Relaxed point defects in TiSi8N12 (P21/m)

Each is one defect in a periodic cell, named by the atoms that it adds and removes. Nearby atoms may have rearranged, and its site needn't be the most stable one. Unless it was free, the lattice is the bulk crystal's, which may come from another functional.

One Si vacancy (N96Si63Ti8, charge -4), loosely relaxed in r2SCAN:
167
Lattice="3.8541 5.8617 -6.6071 3.8541 -5.8617 -6.6071 -15.6156 0 -13.1722" pbc="T T T"
N -7.59 -2.251 -22.015
N -4.828 0.735 -21.954
N -7.71 0.755 -21.886
Ti -9.417 0.732 -21.563
Ti -9.418 -2.19 -21.484
Ti -9.414 3.645 -21.482
Si -6.256 -2.197 -20.973
Si -6.302 0.74 -21.009
N -6.203 -0.735 -20.024
N -6.198 2.212 -20.022
N -9.115 -2.18 -19.605
N -9.222 0.731 -19.566
N -1.519 0.733 -19.607
N -9.11 3.642 -19.604
Si -9.149 -0.721 -18.666
Si -1.514 -0.729 -18.659
Si -9.148 2.184 -18.666
Si -9.152 -3.645 -18.606
Si -9.151 5.11 -18.607
Si -6.112 -3.665 -18.302
Si -6.135 -0.731 -18.312
Si -6.134 2.202 -18.31
N -5.279 -2.193 -17.83
N -5.295 0.735 -17.82
N -5.28 3.664 -17.828
N -12.954 0.729 -17.678
N -7.671 -3.669 -17.633
N -12.93 -2.17 -17.64
N -10.524 -0.71 -17.626
N -7.713 -0.733 -17.623
N -2.899 -0.729 -17.615
N -0.136 -0.731 -17.608
N -10.524 2.176 -17.627
N -7.712 2.199 -17.623
N -2.899 2.197 -17.615
N -12.931 3.627 -17.641
N -10.368 -3.534 -17.537
N -10.373 5.001 -17.544
Si -11.247 -2.238 -17.116
Si -3.72 -2.194 -17.126
Si -11.297 0.734 -17.126
Si -3.727 0.734 -17.13
Si -11.249 3.705 -17.119
Si -7.969 -3.666 -15.94
Si -7.926 -0.731 -15.912
Si -0.336 -0.734 -15.885
Si -7.926 2.202 -15.912
Si -0.336 2.198 -15.885
Si -7.968 5.136 -15.938
N -3.917 -2.197 -15.399
N -1.142 -2.198 -15.377
N -11.442 -2.124 -15.406
N -11.47 0.741 -15.416
N -8.685 0.735 -15.373
N -3.91 0.735 -15.4
N -1.138 0.733 -15.375
N 3.66 0.732 -15.385
N -3.916 3.666 -15.399
N -8.66 -2.183 -15.341
N -8.661 3.655 -15.341
N -6.334 -3.661 -15.203
N -6.317 -0.726 -15.197
N 1.241 -0.736 -15.189
N -6.318 2.196 -15.197
N -6.333 5.131 -15.203
Ti -13.295 0.727 -14.802
Si -5.544 -5.127 -14.75
Si -5.536 -2.204 -14.746
Si -5.52 0.735 -14.741
Si 2.075 0.732 -14.713
Si -5.535 3.673 -14.746
Si -10.108 -2.188 -14.365
Si -2.55 -2.198 -14.356
Si -10.121 0.738 -14.37
Si -2.545 0.734 -14.356
Si -2.55 3.665 -14.355
N -2.526 -3.663 -13.403
N -10.055 -0.719 -13.412
N -2.526 -0.732 -13.403
N 5.053 -0.736 -13.415
N -10.056 2.195 -13.413
N -2.525 2.199 -13.403
N -5.373 -2.198 -12.997
N 2.162 -2.203 -12.983
N -5.369 0.734 -12.994
N 2.143 0.731 -12.992
N -5.373 3.665 -12.997
N -12.988 0.732 -12.945
Si -5.369 -3.665 -12.052
Si -5.365 -0.734 -12.049
Si 2.198 -0.731 -12.028
Si -5.365 2.202 -12.049
Si 2.198 2.192 -12.028
Si -2.389 -3.666 -11.666
Si -9.966 -0.725 -11.693
Si -2.39 -0.735 -11.665
Si -2.39 2.2 -11.665
Si -2.389 5.131 -11.665
Ti 5.387 2.191 -11.45
Ti 5.387 -0.733 -11.449
N -1.579 -5.129 -11.205
N -1.586 -2.202 -11.204
N -9.114 0.735 -11.228
N -1.594 0.733 -11.2
N -1.586 3.667 -11.204
N -3.991 -3.666 -11.001
N 0.783 -3.664 -11.023
N -11.526 -0.727 -11.024
N -6.746 -0.734 -11.003
N -3.989 -0.736 -10.998
N 0.753 -0.733 -11.035
N 3.481 -0.736 -10.954
N 6.281 0.729 -11.03
N -6.746 2.203 -11.003
N -3.989 2.2 -10.998
N 0.753 2.195 -11.035
N 3.481 2.194 -10.955
Si 0.019 -5.13 -10.487
Si -7.574 -2.199 -10.519
Si 0.01 -2.2 -10.49
Si -7.564 0.735 -10.514
Si 0.001 0.732 -10.49
Si 0.01 3.663 -10.49
Si -4.192 -0.732 -9.275
Si 3.409 -0.743 -9.257
Si -4.192 2.197 -9.275
Si 3.408 2.2 -9.257
Si 3.427 -3.667 -9.239
N 5.082 -3.686 -8.764
N -4.996 -2.198 -8.77
N -0.201 -2.195 -8.778
N 5.066 -0.8 -8.842
N -7.772 0.735 -8.79
N -5 0.733 -8.772
N -0.196 0.732 -8.775
N 5.065 2.256 -8.841
N -0.201 3.659 -8.779
N 2.623 -5.133 -8.721
N 2.615 -2.209 -8.716
N 2.633 0.729 -8.698
N 2.614 3.667 -8.717
N -2.613 -3.662 -8.582
N -2.616 -0.73 -8.57
N -2.616 2.194 -8.57
Si -1.782 -2.197 -8.099
Si -1.779 0.732 -8.091
Si -1.783 3.661 -8.099
Si 1.215 -5.132 -7.703
Si 1.207 -2.212 -7.715
Si -6.407 0.734 -7.748
Si 1.214 0.73 -7.716
Si 1.206 3.673 -7.716
N 1.199 -3.666 -6.809
N -6.38 -0.731 -6.796
N 1.21 -0.739 -6.811
N 1.21 2.2 -6.812
N -1.693 -2.198 -6.376
N -1.67 0.731 -6.366
Si -1.622 -0.739 -5.406
Si -1.622 2.201 -5.406
Ti 1.583 -0.752 -4.886
Ti 1.582 2.21 -4.888
N -3.071 -0.735 -4.417
N -0.305 -0.744 -4.341
N -0.305 2.203 -4.341
Si -0.427 -0.738 -2.632
N 1.228 -0.724 -2.157

One Si vacancy (N96Si63Ti8, charge -3, atomic moments summing to 0.7 μB), loosely relaxed in r2SCAN:
167
Lattice="3.8541 5.8617 -6.6071 3.8541 -5.8617 -6.6071 -15.6156 0 -13.1722" pbc="T T T"
N -7.592 -2.234 -22.031
N -4.806 0.739 -21.978
Ti -9.494 0.72 -21.766
N -7.659 0.804 -21.835
Ti -9.421 -2.211 -21.472
Ti -9.405 3.641 -21.477
Si -6.248 -2.195 -20.989
Si -6.202 0.75 -20.971
N -6.184 -0.732 -20.031
N -6.17 2.226 -20.025
N -9.163 0.729 -19.685
N -9.105 -2.198 -19.609
N -1.517 0.736 -19.607
N -9.094 3.653 -19.613
Si -9.131 -0.715 -18.713
Si -1.511 -0.729 -18.66
Si -9.13 2.174 -18.713
Si -9.156 -3.655 -18.602
Si -9.154 5.114 -18.609
Si -6.107 -3.661 -18.31
Si -6.122 -0.729 -18.31
Si -6.12 2.211 -18.306
N -5.279 -2.19 -17.833
N -5.289 0.739 -17.827
N -5.279 3.672 -17.826
N -10.531 -0.699 -17.693
N -12.969 0.724 -17.659
N -10.53 2.169 -17.692
N -7.673 -3.665 -17.641
N -10.403 -3.547 -17.553
N -12.951 -2.183 -17.617
N -7.714 -0.721 -17.65
N -2.898 -0.726 -17.62
N -0.134 -0.731 -17.607
N -7.714 2.191 -17.649
N -2.899 2.202 -17.619
N -12.955 3.627 -17.622
N -10.411 5.013 -17.576
Si -11.25 -2.224 -17.136
Si -3.714 -2.192 -17.126
Si -11.299 0.736 -17.15
Si -3.717 0.738 -17.129
Si -11.254 3.696 -17.142
Si -7.938 -3.653 -15.945
Si -7.918 -0.725 -15.932
Si -0.339 -0.733 -15.885
Si -7.919 2.202 -15.931
Si -0.339 2.198 -15.885
Si -7.938 5.13 -15.943
N -8.659 -2.178 -15.367
N -3.914 -2.194 -15.4
N -1.143 -2.197 -15.379
N -11.436 -2.104 -15.423
N -8.687 0.739 -15.398
N -3.91 0.737 -15.402
N -1.141 0.733 -15.378
N 3.659 0.73 -15.369
N -11.458 0.753 -15.437
N -8.663 3.657 -15.368
N -3.914 3.667 -15.399
N -6.326 -3.658 -15.203
N -6.318 -0.724 -15.21
N 1.238 -0.736 -15.179
N -6.319 2.2 -15.209
N -6.326 5.133 -15.203
Ti -13.284 0.715 -14.811
Si -5.531 -5.124 -14.747
Si -5.528 -2.197 -14.745
Si -5.518 0.738 -14.744
Si 2.067 0.731 -14.704
Si -5.527 3.672 -14.745
Si -10.096 -2.174 -14.378
Si -2.547 -2.197 -14.354
Si -10.112 0.744 -14.382
Si -2.544 0.734 -14.354
Si -2.546 3.665 -14.353
N -2.523 -3.662 -13.401
N -10.049 -0.712 -13.422
N -2.524 -0.732 -13.402
N 5.071 -0.732 -13.388
N -10.053 2.202 -13.426
N -2.523 2.2 -13.402
N -5.372 -2.195 -13
N 2.161 -2.205 -12.972
N -12.984 0.732 -12.952
N -5.372 0.736 -12.999
N 2.147 0.729 -12.979
N -5.372 3.666 -13
Si -5.365 -3.662 -12.053
Si -5.363 -0.731 -12.051
Si -5.363 2.203 -12.051
Si 2.19 -0.735 -12.02
Si 2.191 2.193 -12.02
Si -2.388 -3.665 -11.664
Si -9.961 -0.719 -11.7
Si -2.39 -0.735 -11.665
Si -2.389 2.2 -11.665
Si -2.388 5.13 -11.664
Ti 5.384 -0.741 -11.433
Ti 5.388 2.183 -11.43
N -1.578 -5.129 -11.198
N -1.584 -2.201 -11.198
N -9.116 0.741 -11.231
N -1.59 0.732 -11.199
N -1.583 3.665 -11.198
N -3.989 -3.665 -11
N 0.784 -3.665 -11.005
N -11.528 -0.727 -11.032
N -6.746 -0.73 -11.007
N -3.988 -0.734 -10.999
N 0.76 -0.735 -11.012
N -6.746 2.205 -11.007
N -3.988 2.2 -10.998
N 0.76 2.195 -11.012
N 3.488 -0.747 -10.948
N 3.49 2.197 -10.949
N 6.24 0.719 -10.822
Si 0.014 -5.131 -10.477
Si -7.567 -2.193 -10.517
Si 0.005 -2.203 -10.477
Si -7.561 0.738 -10.515
Si -0.004 0.73 -10.48
Si 0.005 3.664 -10.477
Si 3.371 -0.757 -9.251
Si -4.195 -0.733 -9.277
Si -4.195 2.197 -9.277
Si 3.371 2.199 -9.252
Si 3.421 -3.677 -9.23
N 5.082 -3.695 -8.753
N -4.997 -2.199 -8.772
N -0.204 -2.204 -8.761
N 5.022 -0.821 -8.793
N -7.768 0.737 -8.792
N -5 0.733 -8.773
N -0.207 0.729 -8.764
N 5.023 2.253 -8.796
N -0.204 3.664 -8.762
N 2.625 -5.14 -8.704
N 2.601 -2.225 -8.706
N 2.608 0.722 -8.703
N 2.603 3.668 -8.707
N -2.616 -3.664 -8.572
N -2.621 -0.732 -8.562
N -2.621 2.194 -8.562
Si -1.792 -2.199 -8.09
Si -1.792 0.731 -8.083
Si -1.792 3.66 -8.09
Si 1.21 -5.136 -7.697
Si 1.196 -2.223 -7.699
Si -6.402 0.734 -7.746
Si 1.194 0.725 -7.708
Si 1.197 3.673 -7.701
N 1.219 -3.68 -6.779
N -6.377 -0.731 -6.794
N 1.21 -0.745 -6.8
N 1.209 2.196 -6.802
N -1.692 -2.199 -6.364
N -1.674 0.729 -6.355
Si -1.631 -0.739 -5.397
Si -1.633 2.197 -5.398
Ti 1.568 -0.754 -4.88
Ti 1.566 2.2 -4.883
N -3.07 -0.736 -4.398
N -0.307 -0.744 -4.331
N -0.309 2.196 -4.332
Si -0.429 -0.742 -2.621
N 1.231 -0.741 -2.145

One interstitial N atom (N97Si64Ti8, charge +1), loosely relaxed in r2SCAN:
169
Lattice="3.8541 5.8617 -6.6071 3.8541 -5.8617 -6.6071 -15.6156 0 -13.1722" pbc="T T T"
N -9.156 0.726 -24.096
Si -7.448 0.734 -23.842
N -7.455 0.942 -22.058
N -7.61 -2.098 -22.041
N -4.788 0.729 -22.011
N -8.091 2.198 -21.864
Ti -9.481 -2.176 -21.496
Ti -9.507 0.805 -21.519
Ti -9.506 3.588 -21.514
Si -6.248 -2.19 -20.987
Si -6.096 0.737 -20.909
N -6.204 -0.73 -20.028
N -6.147 2.199 -19.994
N -9.131 -2.193 -19.604
N -9.144 0.731 -19.604
N -1.522 0.731 -19.598
N -9.143 3.663 -19.602
Si -9.076 -3.666 -18.701
Si -9.09 -0.726 -18.684
Si -9.104 2.196 -18.674
Si -9.091 5.12 -18.681
Si -1.502 -0.735 -18.647
Si -6.097 -3.664 -18.314
Si -6.096 -0.737 -18.282
Si -6.097 2.197 -18.247
N -10.562 -3.665 -17.78
N -5.283 -2.204 -17.837
N -5.285 0.726 -17.809
N -5.285 3.67 -17.809
N -10.542 -0.734 -17.702
N -10.548 2.197 -17.672
N -10.544 5.13 -17.701
N -7.702 -3.665 -17.646
N -7.705 -0.733 -17.639
N -2.905 -0.734 -17.622
N -0.132 -0.732 -17.595
N -13.005 0.729 -17.586
N -7.712 2.196 -17.629
N -2.906 2.198 -17.623
N -13.005 3.663 -17.586
N -13.007 -2.195 -17.494
Si -11.3 -2.2 -17.236
Si -3.696 -2.2 -17.114
Si -11.322 0.727 -17.143
Si -3.692 0.731 -17.105
Si -11.322 3.668 -17.143
Si -7.855 -3.664 -15.926
Si -7.876 -0.718 -15.916
Si -0.349 -0.73 -15.877
Si -7.904 2.198 -15.904
Si -0.347 2.199 -15.876
Si -7.876 5.114 -15.914
N -11.311 -2.411 -15.45
N -8.642 -2.195 -15.405
N -3.91 -2.193 -15.397
N -1.149 -2.196 -15.377
N -11.464 0.632 -15.434
N -8.702 0.73 -15.411
N -3.91 0.738 -15.39
N -1.149 0.735 -15.377
N -8.703 3.666 -15.411
N -3.911 3.66 -15.39
N 3.65 0.739 -15.347
N -6.301 -3.664 -15.2
N -6.311 -0.726 -15.197
N -6.327 2.197 -15.194
N -6.311 5.122 -15.197
N 1.226 -0.728 -15.147
Ti -13.334 0.709 -14.887
Si -5.497 -5.133 -14.721
Si -5.497 -2.194 -14.722
Si -5.5 0.737 -14.719
Si 2.046 0.734 -14.684
Si -5.501 3.658 -14.72
Si -10.102 0.724 -14.38
Si -9.95 -2.201 -14.303
Si -2.539 -2.196 -14.341
Si -2.538 0.735 -14.338
Si -2.538 3.664 -14.338
N -2.526 -3.662 -13.393
N -10.057 -0.735 -13.42
N -2.525 -0.732 -13.391
N 5.087 -0.725 -13.376
N -10.11 2.198 -13.447
N -2.523 2.2 -13.39
N -5.377 -2.198 -12.991
N -12.985 0.722 -12.997
N -5.375 0.733 -12.989
N -5.375 3.662 -12.989
N 2.182 -2.198 -12.949
N 2.187 0.734 -12.948
Si -5.357 -3.664 -12.041
Si -5.356 -0.733 -12.04
Si 2.183 -0.734 -12.006
Si -5.355 2.198 -12.039
Si 2.185 2.198 -12.007
Si -2.392 -3.663 -11.659
Si -9.951 -0.729 -11.674
Si -2.391 -0.733 -11.658
Si -2.392 2.199 -11.658
Si -2.391 5.13 -11.658
Ti 5.367 -0.738 -11.482
Ti 5.369 2.197 -11.471
N -1.578 -5.128 -11.186
N -1.578 -2.198 -11.186
N -9.137 0.737 -11.229
N -1.579 0.734 -11.19
N -1.578 3.664 -11.19
N -3.986 -3.664 -10.989
N 0.795 -3.663 -10.966
N -11.559 -0.736 -11.03
N -6.759 -0.733 -11.016
N -3.986 -0.734 -10.988
N 0.79 -0.733 -10.969
N -6.757 2.198 -11.015
N -3.986 2.198 -10.988
N 0.795 2.199 -10.962
N 3.54 -0.739 -10.936
N 3.544 2.197 -10.927
Si -0.005 -5.127 -10.468
Si -7.546 -2.197 -10.498
Si -0.006 -2.198 -10.468
Si -7.55 0.734 -10.506
Si -0.009 0.732 -10.467
Si -0.009 3.667 -10.467
Si -4.204 -0.733 -9.27
Si -4.207 2.199 -9.27
Si 3.385 -3.664 -9.232
Si 3.363 -0.735 -9.231
Si 3.29 2.198 -9.225
N -5.003 -2.198 -8.77
N -7.764 0.73 -8.789
N -5.002 0.733 -8.77
N 2.614 -5.122 -8.686
N 5.061 -3.665 -8.738
N -0.204 -2.2 -8.74
N 2.613 -2.205 -8.686
N 5.023 -0.709 -8.71
N -0.225 0.731 -8.745
N 2.554 0.714 -8.722
N -0.225 3.67 -8.744
N 2.554 3.683 -8.721
N 4.879 2.197 -8.585
N -2.624 -3.662 -8.541
N -2.629 -0.735 -8.539
N -2.634 2.199 -8.538
Si -1.808 -2.197 -8.077
Si -1.821 0.734 -8.076
Si -1.821 3.665 -8.076
Si 1.181 -5.125 -7.707
Si 1.181 -2.2 -7.708
Si -6.392 0.733 -7.734
Si 1.153 0.727 -7.71
Si 1.153 3.673 -7.709
N 1.249 -3.662 -6.758
N -6.379 -0.731 -6.784
N 1.233 -0.737 -6.771
N 1.224 2.2 -6.787
N -1.667 -2.198 -6.34
N -1.671 0.733 -6.342
Si -1.67 -0.731 -5.399
Si -1.666 2.198 -5.398
Ti 1.514 -0.734 -4.877
Ti 1.521 2.195 -4.896
N -3.063 -0.731 -4.362
N -0.313 -0.727 -4.328
N -0.308 2.197 -4.331
Si -0.489 -0.731 -2.623
N 1.17 -0.759 -2.101

One interstitial N atom (N97Si64Ti8, charge -1), loosely relaxed in r2SCAN:
169
Lattice="3.8541 5.8617 -6.6071 3.8541 -5.8617 -6.6071 -15.6156 0 -13.1722" pbc="T T T"
N -8.796 0.734 -24.682
Si -7.326 0.733 -23.746
N -7.67 0.734 -22.069
N -7.636 -2.206 -22.003
N -4.877 0.731 -21.96
Ti -9.559 0.735 -21.491
Ti -9.489 -2.195 -21.406
Ti -9.488 3.665 -21.407
Si -6.334 0.732 -20.973
Si -6.291 -2.198 -20.947
N -6.288 -0.726 -20.009
N -6.287 2.191 -20.008
N -9.121 0.732 -19.553
N -1.514 0.73 -19.591
N -9.117 -2.2 -19.529
N -9.118 3.664 -19.529
Si -9.064 -3.65 -18.607
Si -9.108 -0.718 -18.626
Si -1.506 -0.735 -18.646
Si -9.107 2.182 -18.627
Si -9.064 5.114 -18.607
Si -6.107 -3.666 -18.274
Si -6.134 -0.732 -18.279
Si -6.134 2.195 -18.279
N -5.288 -2.194 -17.83
N -5.3 0.731 -17.824
N -5.288 3.656 -17.83
N -12.978 0.733 -17.662
N -7.682 -3.67 -17.573
N -10.44 -3.626 -17.577
N -12.964 -2.203 -17.613
N -10.536 -0.727 -17.635
N -7.716 -0.738 -17.579
N -2.908 -0.732 -17.621
N -0.129 -0.737 -17.603
N -10.534 2.191 -17.634
N -7.716 2.199 -17.579
N -2.908 2.194 -17.621
N -12.962 3.665 -17.617
N -10.442 5.09 -17.577
Si -11.305 -2.194 -17.091
Si -3.712 -2.197 -17.119
Si -11.327 0.732 -17.117
Si -3.718 0.731 -17.121
Si -11.305 3.658 -17.091
Si -7.926 -3.667 -15.858
Si -7.925 -0.736 -15.863
Si -0.336 -0.734 -15.883
Si -7.926 2.198 -15.863
Si -0.336 2.195 -15.883
Si -7.927 5.129 -15.859
N -11.489 -2.189 -15.395
N -3.924 -2.199 -15.4
N -1.144 -2.2 -15.384
N -11.497 0.733 -15.409
N -3.923 0.732 -15.4
N -1.144 0.731 -15.383
N -3.924 3.662 -15.4
N -8.708 -2.199 -15.336
N -8.717 0.731 -15.349
N -8.709 3.661 -15.337
N -6.335 -3.668 -15.162
N -6.334 -0.734 -15.17
N 1.241 -0.733 -15.174
N -6.334 2.196 -15.17
N -6.335 5.129 -15.162
Ti -13.332 0.735 -14.805
Si -5.514 -5.131 -14.716
Si -5.517 -2.2 -14.718
Si -5.516 0.731 -14.72
Si 2.077 0.731 -14.72
Si -5.517 3.662 -14.718
Si -2.545 -2.199 -14.358
Si -2.545 0.731 -14.358
Si -2.545 3.661 -14.358
Si -10.144 -2.199 -14.339
Si -10.145 0.732 -14.345
N 5.06 -0.722 -13.503
N -2.537 -3.664 -13.412
N -10.125 -0.73 -13.392
N -2.536 -0.734 -13.411
N -10.126 2.195 -13.393
N -2.535 2.196 -13.411
N -5.371 -2.201 -12.985
N 2.227 -2.203 -13.002
N -5.373 0.73 -12.987
N 2.241 0.73 -12.99
N -5.371 3.661 -12.985
N -12.997 0.732 -12.91
Si -5.36 -3.667 -12.038
Si -5.359 -0.736 -12.04
Si 2.256 -0.741 -12.036
Si -5.359 2.195 -12.04
Si 2.256 2.201 -12.036
Si -2.392 -3.665 -11.681
Si -9.961 -0.733 -11.666
Si -2.388 -0.734 -11.678
Si -2.388 2.195 -11.678
Si -2.392 5.126 -11.681
Ti 5.434 -0.738 -11.613
N -1.575 -5.131 -11.24
N -1.573 -2.202 -11.231
N -9.131 0.731 -11.217
N -1.572 0.73 -11.224
N -1.573 3.663 -11.231
N 0.808 -3.665 -11.057
N 0.805 -0.734 -11.057
N 0.804 2.196 -11.058
N -3.983 -3.666 -10.996
N 3.581 -0.794 -10.964
N -11.536 -0.731 -10.966
N -6.758 -0.737 -11.011
N -3.983 -0.736 -10.998
N -6.758 2.198 -11.01
N -3.983 2.195 -10.999
N 3.581 2.253 -10.964
Si 0.015 -5.13 -10.548
Si -7.566 -2.203 -10.512
Si 0.019 -2.197 -10.539
Si -7.558 0.731 -10.507
Si 0.024 0.731 -10.534
N 5.761 0.728 -10.453
Si 0.019 3.66 -10.539
Si 3.406 -3.665 -9.286
Si -4.193 -0.735 -9.279
Si 3.387 -0.744 -9.269
Si -4.193 2.195 -9.279
Si 3.387 2.209 -9.27
N -0.206 -5.128 -8.837
N 2.62 -5.129 -8.781
N -4.998 -2.201 -8.777
N -0.205 -2.189 -8.823
N 2.59 -2.218 -8.79
N -7.775 0.732 -8.79
N -5 0.73 -8.778
N -0.198 0.733 -8.813
N 2.589 0.733 -8.797
N -0.205 3.655 -8.824
N 2.59 3.683 -8.79
N 5.05 -3.668 -8.71
N -2.613 -3.666 -8.567
N -2.615 -0.733 -8.574
N -2.615 2.195 -8.573
N 4.94 -0.781 -8.493
N 4.942 2.25 -8.497
Si -1.783 -2.198 -8.12
Si -1.782 0.731 -8.123
Si -1.783 3.66 -8.12
Si 1.189 -5.129 -7.811
Si 1.186 -2.206 -7.792
Si 1.198 0.733 -7.782
Si 1.186 3.673 -7.793
Si -6.398 0.731 -7.749
N 1.207 -3.673 -6.896
N 1.249 -0.739 -6.86
N 1.249 2.206 -6.86
N -6.391 -0.736 -6.805
N -1.627 -2.199 -6.395
N -1.626 0.73 -6.396
Si -1.609 -0.735 -5.447
Si -1.61 2.195 -5.447
Ti 1.581 -3.664 -5.006
Ti 1.572 -0.747 -4.966
Ti 1.57 2.21 -4.965
N -3.045 -0.735 -4.45
N -0.26 -0.717 -4.381
N -0.262 2.176 -4.38
Si -0.447 -0.731 -2.678
N 1.196 -0.724 -2.101

One interstitial N atom (N97Si64Ti8, charge -3), loosely relaxed in r2SCAN:
169
Lattice="3.8541 5.8617 -6.6071 3.8541 -5.8617 -6.6071 -15.6156 0 -13.1722" pbc="T T T"
Si -7.493 0.726 -23.711
N -9.429 2.197 -22.81
N -7.643 -2.238 -22.002
N -7.672 0.61 -22.009
N -10.526 -3.666 -21.875
N -4.865 0.73 -21.911
Ti -9.477 -2.158 -21.412
Ti -9.605 0.831 -21.405
Ti -9.605 3.562 -21.405
Si -6.355 0.716 -20.962
Si -6.308 -2.202 -20.936
N -6.271 -0.742 -19.981
N -6.303 2.198 -20.007
N -1.511 0.732 -19.584
N -9.157 -2.196 -19.511
N -9.076 0.733 -19.497
N -9.075 3.658 -19.496
Si -9.137 -3.666 -18.586
Si -9.102 -0.716 -18.594
Si -1.502 -0.734 -18.637
Si -9.097 2.196 -18.601
Si -9.102 5.108 -18.594
Si -6.142 -3.665 -18.255
Si -6.133 -0.737 -18.265
Si -6.143 2.197 -18.285
N -5.294 -2.203 -17.802
N -5.293 0.734 -17.822
N -5.293 3.66 -17.822
N -12.935 0.753 -17.691
N -12.936 3.645 -17.692
N -7.718 -3.666 -17.56
N -10.465 -0.712 -17.552
N -7.697 -0.75 -17.552
N -2.906 -0.734 -17.614
N -0.122 -0.735 -17.598
N -10.498 2.198 -17.587
N -2.906 2.197 -17.614
N -10.466 5.106 -17.552
N -7.698 5.14 -17.552
N -10.498 -3.664 -17.542
N -7.697 2.195 -17.546
Si -11.346 -2.192 -17.103
Si -3.719 -2.2 -17.112
Si -11.299 0.734 -17.099
Si -3.722 0.732 -17.12
Si -11.3 3.661 -17.099
Si -0.325 -0.73 -15.875
Si -0.318 2.197 -15.871
Si -7.957 -3.665 -15.842
Si -7.945 -0.741 -15.846
Si -7.932 2.196 -15.845
Si -7.945 5.133 -15.845
N -3.923 -2.2 -15.391
N -1.144 -2.196 -15.383
N -11.526 -2.074 -15.401
N -3.922 0.73 -15.397
N -1.139 0.734 -15.378
N -11.495 0.774 -15.395
N -3.922 3.666 -15.397
N -8.719 -2.199 -15.304
N -8.706 0.733 -15.309
N -8.707 3.66 -15.309
N -6.34 -3.665 -15.157
N -6.336 -0.734 -15.152
N 1.246 -0.723 -15.169
N -6.336 5.128 -15.152
N -6.33 2.197 -15.148
Ti -13.328 0.689 -14.806
Si -5.524 -5.129 -14.714
Si -5.524 -2.201 -14.714
Si -5.519 0.729 -14.713
Si 2.11 0.738 -14.713
Si -5.519 3.664 -14.713
Si -10.209 -2.183 -14.355
Si -2.544 -2.199 -14.354
Si -2.544 0.732 -14.357
Si -2.544 3.663 -14.357
Si -10.161 0.735 -14.329
N 5.045 -0.742 -13.522
N -2.533 -3.664 -13.407
N -10.125 -0.724 -13.374
N -2.536 -0.733 -13.41
N -10.127 2.198 -13.37
N -2.541 2.198 -13.414
N -5.365 -2.201 -12.977
N 2.226 -2.206 -13.016
N -5.365 0.729 -12.978
N 2.262 0.744 -12.99
N -5.365 3.663 -12.978
N -13.011 0.726 -12.905
Si 2.267 -0.735 -12.062
Si -5.356 -3.665 -12.029
Si -5.356 -0.735 -12.03
Si -5.359 2.196 -12.034
Si 2.372 2.196 -11.991
Si -2.381 -3.665 -11.67
Si -9.988 -0.731 -11.658
Si -2.377 -0.733 -11.674
Ti 5.461 -0.743 -11.655
Si -2.382 2.197 -11.678
Si -2.377 5.127 -11.674
N 6.706 0.571 -11.516
N -1.566 -5.129 -11.232
N -1.566 -2.2 -11.232
N -9.148 0.734 -11.195
N -1.563 0.735 -11.245
N -1.562 3.659 -11.245
N 0.819 -3.664 -11.07
N 0.802 -0.736 -11.091
N 0.844 2.197 -11.079
N -3.978 -3.665 -10.989
N 3.591 -0.755 -11.013
N -6.76 -0.733 -11.007
N -3.976 -0.734 -10.991
N -6.758 2.197 -11.005
N -3.98 2.196 -10.998
N 3.684 2.195 -10.875
Si 0.05 0.741 -10.556
Si 0.05 3.655 -10.556
Si 0.04 -5.131 -10.537
Si -7.576 -2.2 -10.513
Si 0.04 -2.197 -10.537
Si -7.573 0.733 -10.505
Si 3.444 -3.665 -9.281
Si -4.179 -0.738 -9.268
Si 3.397 -0.731 -9.326
Si -4.191 2.197 -9.278
Si 3.408 2.197 -9.151
N -0.222 0.744 -8.851
N 2.53 0.697 -8.865
N -0.222 3.654 -8.851
N 2.53 3.698 -8.865
N -0.182 -5.129 -8.831
N 2.632 -5.122 -8.79
N -4.994 -2.202 -8.771
N -0.182 -2.197 -8.832
N 2.632 -2.208 -8.79
N 5.04 -0.713 -8.77
N -7.777 0.734 -8.784
N -4.998 0.729 -8.775
N -2.598 -3.664 -8.567
N -2.608 -0.744 -8.562
N -2.622 2.197 -8.58
Si -1.744 -2.205 -8.106
Si -1.778 0.733 -8.129
Si -1.778 3.661 -8.129
N 4.619 2.196 -7.937
Si 1.224 -5.092 -7.766
Si 1.224 -2.235 -7.767
Si 1.179 0.723 -7.825
Si 1.179 3.674 -7.825
Si -6.398 0.732 -7.747
N 1.191 -0.723 -6.916
N 1.229 2.199 -6.909
N 1.213 -3.663 -6.848
N -6.39 -0.733 -6.803
N -1.592 -2.213 -6.383
N -1.628 0.737 -6.409
Si -1.586 -0.734 -5.455
Si -1.583 2.197 -5.447
Ti 1.609 -0.72 -5.051
Ti 1.604 2.198 -5.016
N 2.852 -2.034 -4.907
Ti 1.764 -3.661 -4.767
N -3.051 -0.73 -4.484
N -0.261 -0.716 -4.407
N -0.235 2.195 -4.387
Si -0.456 -0.737 -2.719
N 1.186 -0.756 -2.162
